Relaxed point defects in GeSe2 (P21/c)

Each is one defect in a periodic cell, named by the atoms that it adds and removes. Nearby atoms may have rearranged, and its site needn't be the most stable one. Unless it was free, the lattice is the bulk crystal's, which may come from another functional.

One interstitial Cl atom (ClGe32Se64, charge -1), relaxed in r2SCAN+rVV10:
97
Lattice="6.8346 0 11.8585 7.235 0 -11.8267 0 16.9374 0" pbc="T T T"
Se 7.786 11.196 -10.619
Se 8.402 0.355 -9.467
Ge 6.061 16.925 -9.373
Ge 5.975 10.975 -9.109
Ge 8.321 2.525 -8.502
Ge 8.285 8.429 -8.241
Se 5.94 8.817 -8.129
Se 6.006 12.578 -7.383
Se 9.476 10.215 -7.189
Se 5.177 16.323 -7.244
Se 8.755 6.425 -7.074
Se 6.498 2.748 -7.013
Se 5.428 10.401 -4.724
Se 11.179 14.085 -4.704
Se 4.135 14.16 -4.697
Se 7.718 14.255 -4.733
Se 9.073 0.68 -4.452
Se 4.971 6.489 -4.362
Se 4.585 3.168 -4.15
Se 8.091 4.332 -4.165
Se 8.383 8.196 -3.711
Ge 2.38 2.648 -3.56
Se 11.866 3.118 -3.537
Ge 5.998 8.423 -3.502
Ge 9.543 2.682 -3.234
Ge 9.406 13.717 -3.174
Ge 2.369 13.769 -3.166
Ge 5.923 14.5 -3.2
Ge 11.911 5.339 -2.712
Ge 8.335 6.106 -2.6
Ge 4.702 11.095 -2.578
Ge 11.774 11.104 -2.558
Se 9.418 11.461 -2.453
Ge 5.012 4.882 -2.404
Se 2.363 11.541 -2.385
Ge 8.276 0.033 -2.303
Se 5.913 16.649 -2.189
Se 5.988 12.827 -1.547
Se 12.978 12.845 -1.462
Se 5.221 9.133 -1.351
Se 12.269 9.106 -1.369
Se 1.756 2.074 -1.327
Se 9.413 15.125 -1.287
Se 2.354 15.257 -1.341
Se 3.036 5.449 -1.151
Se 10.15 5.677 -1.168
Se 8.937 1.932 -1.065
Cl 5.516 3.121 -1.026
Se 6.59 6.202 -1.035
Se 7.596 11.2 1.163
Se 3.999 11.333 1.2
Se 11.052 11.331 1.228
Se 5.351 14.902 1.263
Se 12.446 14.937 1.282
Se 11.713 1.745 1.388
Se 1.872 7.842 1.426
Se 8.987 7.909 1.423
Se 4.393 1.579 1.533
Se 7.991 4.219 1.483
Se 1.028 4.081 1.561
Se 8.121 0.394 2.193
Se 4.634 5.383 2.405
Se 11.686 5.418 2.4
Ge 5.81 16.879 2.485
Ge 2.304 5.815 2.59
Ge 9.352 5.857 2.572
Ge 5.789 10.962 2.675
Ge 2.252 11.66 2.775
Ge 9.27 11.694 2.754
Ge 8.101 2.565 3.16
Ge 11.664 3.209 3.24
Ge 4.572 3.175 3.259
Ge 4.574 14.268 3.412
Ge 11.601 14.312 3.41
Se 9.256 13.933 3.52
Ge 8.118 8.465 3.568
Se 5.763 8.799 3.641
Se 2.231 13.886 3.581
Se 5.873 12.549 4.412
Se 9.245 10.279 4.641
Se 6.332 2.701 4.744
Se 9.83 2.918 4.712
Se 8.607 6.476 4.746
Se 5.084 16.228 4.657
Se 2.825 2.964 4.85
Se 5.423 10.522 7.143
Se 7.489 14.214 7.128
Se 8.627 0.605 7.21
Se 4.713 6.779 7.241
Se 7.802 4.379 7.444
Se 8.271 8.146 8.215
Ge 5.929 8.53 8.319
Ge 5.693 14.455 8.651
Ge 8.203 5.955 9.151
Ge 7.973 0.076 9.433
Se 5.635 16.602 9.659
Se 6.373 5.835 10.677

One interstitial Cl atom (ClGe32Se64, charge +1), loosely relaxed in r2SCAN+rVV10:
97
Lattice="6.8346 0 11.8585 7.235 0 -11.8267 0 16.9374 0" pbc="T T T"
Se 7.763 11.266 -10.752
Se 7.14 15.937 -10.242
Ge 5.948 11.036 -9.253
Ge 5.849 0.451 -8.911
Ge 8.843 2.674 -8.489
Ge 8.318 8.524 -8.309
Se 5.969 8.896 -8.208
Se 5.985 12.711 -7.587
Se 6.725 2.304 -7.358
Se 9.432 10.366 -7.278
Se 4.753 16.229 -7.19
Se 8.861 6.545 -7.102
Se 7.625 14.166 -4.867
Se 5.462 10.434 -4.763
Se 4.035 13.943 -4.792
Se 11.078 14.009 -4.842
Se 4.824 6.617 -4.554
Se 9.109 0.598 -4.529
Se 8.204 4.274 -4.319
Se 8.331 8.086 -3.67
Ge 5.979 8.461 -3.554
Se 11.86 2.982 -3.353
Ge 9.513 2.577 -3.269
Se 4.808 2.969 -3.295
Ge 9.309 13.651 -3.302
Ge 5.83 14.382 -3.338
Ge 2.462 2.584 -3.19
Ge 2.263 13.653 -3.234
Ge 4.81 5.243 -2.636
Ge 11.863 5.24 -2.637
Ge 8.29 5.945 -2.649
Ge 4.638 11.064 -2.619
Ge 11.657 11.051 -2.647
Se 9.305 11.414 -2.535
Se 2.287 11.425 -2.448
Se 5.785 16.572 -2.426
Ge 8.139 16.901 -2.445
Se 5.893 12.816 -1.586
Se 12.879 12.803 -1.594
Se 5.128 9.07 -1.415
Se 12.122 9.069 -1.418
Se 2.244 15.092 -1.363
Se 9.245 15.059 -1.409
Se 8.627 1.902 -1.169
Se 1.536 1.888 -1.109
Se 10.061 5.607 -1.141
Se 3.073 5.691 -1.088
Se 6.524 5.736 -1.09
Se 7.539 11.058 1.062
Se 10.981 11.251 1.117
Se 3.984 11.361 1.095
Se 11.87 15.052 1.058
Se 5.474 15.114 1.189
Se 11.552 1.899 1.436
Se 5.047 2 1.44
Se 8.902 7.829 1.448
Se 2.002 7.92 1.393
Se 1.415 4.139 1.56
Se 8.353 4.069 1.675
Ge 6.002 0.08 2.5
Se 8.369 0.338 2.517
Se 4.938 5.62 2.546
Se 11.865 5.667 2.649
Ge 2.581 5.977 2.625
Ge 5.74 10.974 2.6
Ge 9.201 11.599 2.641
Ge 2.234 11.754 2.641
Cl 2.09 0.659 2.698
Ge 9.449 5.904 2.71
Ge 11.737 3.417 3.216
Ge 4.962 3.384 3.333
Ge 11.354 14.3 3.271
Ge 4.645 14.373 3.293
Se 9.046 13.843 3.39
Se 2.302 13.99 3.421
Ge 8.369 2.512 3.454
Ge 8.014 8.449 3.578
Se 5.668 8.848 3.662
Se 5.875 12.599 4.297
Se 9.201 10.256 4.578
Se 5.092 16.327 4.587
Se 8.551 6.499 4.821
Se 10.172 2.961 4.934
Se 6.562 2.797 4.954
Se 3.178 3.202 4.957
Se 7.451 14.175 7.018
Se 5.284 10.417 7.056
Se 4.659 6.612 7.274
Se 8.866 0.623 7.389
Se 8.079 4.335 7.606
Se 8.135 8.111 8.238
Ge 5.785 8.461 8.29
Ge 5.609 14.379 8.488
Ge 8.116 5.983 9.283
Se 5.55 16.545 9.458
Ge 7.899 16.893 9.463
Se 6.298 5.756 10.782

One interstitial Cl atom (ClGe32Se64, charge +3), relaxed in r2SCAN+rVV10:
97
Lattice="6.8346 0 11.8585 7.235 0 -11.8267 0 16.9374 0" pbc="T T T"
Se 7.779 11.13 -10.68
Ge 5.894 0.012 -9.416
Cl 8.216 0.609 -9.285
Ge 5.974 10.908 -9.153
Ge 8.259 2.809 -8.31
Ge 8.247 8.443 -8.201
Se 5.903 8.792 -8.099
Se 6.124 12.546 -7.448
Se 5.222 16.29 -7.279
Se 9.434 10.25 -7.164
Se 8.788 6.469 -7.016
Se 6.407 2.753 -6.908
Se 4.205 14.048 -4.806
Se 7.783 14.198 -4.792
Se 5.427 10.46 -4.707
Se 11.21 14.067 -4.717
Se 9.165 0.631 -4.477
Se 4.778 6.669 -4.542
Se 8.199 4.315 -4.282
Se 8.308 8.127 -3.656
Ge 5.961 8.475 -3.516
Se 11.882 3.067 -3.437
Ge 9.553 2.647 -3.26
Ge 2.457 2.74 -3.295
Se 4.802 3.01 -3.34
Ge 2.45 13.71 -3.278
Ge 5.985 14.42 -3.287
Ge 9.433 13.698 -3.18
Ge 11.848 5.309 -2.671
Ge 4.797 5.286 -2.638
Ge 8.289 5.989 -2.623
Ge 11.724 11.056 -2.567
Ge 4.702 11.087 -2.545
Se 9.392 11.471 -2.409
Ge 8.324 0.008 -2.347
Se 2.356 11.594 -2.303
Se 5.97 16.585 -2.309
Se 12.808 16.49 -2.038
Se 2.794 15.626 -1.699
Se 5.997 12.832 -1.551
Se 13.009 12.779 -1.489
Se 5.132 9.085 -1.357
Se 12.187 9.06 -1.385
Se 9.466 15.129 -1.302
Se 1.47 2.188 -1.168
Se 8.755 1.979 -1.122
Se 3.009 5.64 -1.113
Se 10.072 5.65 -1.134
Se 6.488 5.818 -1.09
Se 2.646 14.952 0.607
Se 7.584 11.2 1.147
Se 5.005 14.927 1.102
Se 4.011 11.339 1.212
Se 11.07 11.292 1.182
Se 12.63 14.955 1.231
Se 4.414 1.877 1.298
Se 11.825 1.86 1.339
Se 8.891 7.862 1.446
Se 8.056 4.128 1.538
Se 1.849 7.895 1.456
Se 1.026 4.158 1.636
Se 7.944 0.301 2.09
Ge 5.587 0.116 2.323
Se 4.682 5.495 2.474
Se 11.643 5.456 2.521
Ge 2.352 5.917 2.647
Ge 9.293 5.855 2.649
Ge 5.801 10.968 2.681
Ge 2.216 11.579 2.734
Ge 9.297 11.67 2.707
Ge 8.052 2.448 3.17
Ge 4.586 3.269 3.218
Ge 11.616 3.238 3.28
Se 9.364 13.939 3.417
Ge 11.711 14.246 3.35
Se 2.137 13.859 3.526
Ge 4.459 14.284 3.496
Ge 8.068 8.479 3.597
Se 5.72 8.862 3.735
Se 5.976 12.707 4.316
Se 4.866 16.387 4.495
Se 9.231 10.305 4.623
Se 9.828 2.638 4.704
Se 6.282 2.65 4.736
Se 8.511 6.491 4.797
Se 2.899 2.87 4.864
Se 5.315 10.505 7.109
Se 7.541 14.331 7.134
Se 4.654 6.698 7.249
Se 8.749 0.716 7.373
Se 8.047 4.43 7.484
Se 8.168 8.186 8.211
Ge 5.813 8.506 8.287
Ge 5.716 14.378 8.641
Ge 8.103 6.043 9.217
Ge 7.757 0.287 9.464
Se 6.297 5.821 10.731

One interstitial Cl atom (ClGe32Se64, atomic moments summing to 0.7 μB), loosely relaxed in r2SCAN+rVV10:
97
Lattice="6.8346 0 11.8585 7.235 0 -11.8267 0 16.9374 0" pbc="T T T"
Se 7.79 11.178 -10.657
Se 8.417 0.34 -9.591
Ge 6.074 16.932 -9.492
Ge 5.982 10.984 -9.14
Ge 8.366 2.481 -8.559
Ge 8.283 8.427 -8.27
Se 5.942 8.842 -8.121
Se 6.043 12.636 -7.463
Se 5.224 16.344 -7.342
Se 9.475 10.227 -7.228
Se 6.552 2.681 -7.053
Se 8.804 6.452 -7.077
Se 5.534 10.472 -4.884
Se 4.118 14.114 -4.762
Se 7.7 14.24 -4.758
Se 4.83 6.635 -4.675
Se 11.151 14.084 -4.728
Se 9.046 0.587 -4.471
Se 8.239 4.31 -4.371
Se 8.343 8.1 -3.741
Ge 5.991 8.476 -3.682
Se 4.81 3.012 -3.469
Se 11.84 2.995 -3.438
Ge 2.472 2.606 -3.308
Ge 9.496 2.603 -3.287
Ge 2.35 13.731 -3.229
Ge 9.384 13.725 -3.185
Ge 5.888 14.439 -3.248
Ge 11.833 5.242 -2.694
Ge 4.802 5.268 -2.745
Ge 8.293 5.964 -2.696
Ge 4.693 11.086 -2.744
Ge 11.713 11.076 -2.595
Se 2.354 11.474 -2.539
Se 9.373 11.475 -2.45
Ge 8.197 0.001 -2.325
Se 5.85 16.575 -2.215
Se 5.105 9.079 -1.569
Se 5.939 12.767 -1.598
Se 12.992 12.785 -1.536
Se 12.163 9.072 -1.397
Se 2.326 15.122 -1.324
Se 9.363 15.126 -1.288
Se 1.656 1.979 -1.164
Se 3.042 5.616 -1.185
Se 10.055 5.628 -1.173
Se 6.489 5.786 -1.181
Se 8.68 1.991 -1.139
Se 7.606 11.174 1.187
Se 4.012 11.319 1.203
Se 11.056 11.336 1.199
Se 5.401 14.893 1.193
Se 12.423 14.945 1.175
Se 4.668 1.728 1.344
Se 11.731 1.793 1.329
Se 1.803 7.814 1.391
Cl 5.534 8.104 1.358
Se 9.083 7.918 1.505
Se 1.056 4.099 1.563
Se 8.121 4.185 1.577
Se 8.221 0.377 2.23
Se 4.684 5.355 2.44
Ge 5.883 16.899 2.361
Se 11.762 5.443 2.482
Ge 2.349 5.823 2.588
Ge 9.433 5.862 2.655
Ge 5.796 11.047 2.691
Ge 2.244 11.68 2.742
Ge 9.298 11.722 2.742
Ge 4.629 3.139 3.241
Ge 11.712 3.197 3.227
Ge 8.166 2.523 3.253
Ge 4.562 14.332 3.341
Ge 11.611 14.341 3.322
Se 2.224 13.922 3.507
Se 9.265 13.966 3.473
Ge 8.246 8.497 3.645
Se 5.86 8.933 3.896
Se 5.85 12.632 4.41
Se 5.047 16.331 4.523
Se 9.306 10.357 4.675
Se 6.367 2.668 4.782
Se 2.885 2.759 4.799
Se 9.937 2.85 4.764
Se 8.645 6.491 4.817
Se 5.316 10.451 7.092
Se 7.489 14.245 7.07
Se 4.626 6.657 7.242
Se 8.857 0.599 7.353
Se 8.021 4.309 7.489
Se 8.133 8.101 8.189
Ge 5.787 8.462 8.291
Ge 5.69 14.423 8.599
Ge 8.094 5.943 9.185
Ge 8.005 0 9.496
Se 5.656 16.571 9.602
Se 6.286 5.752 10.702
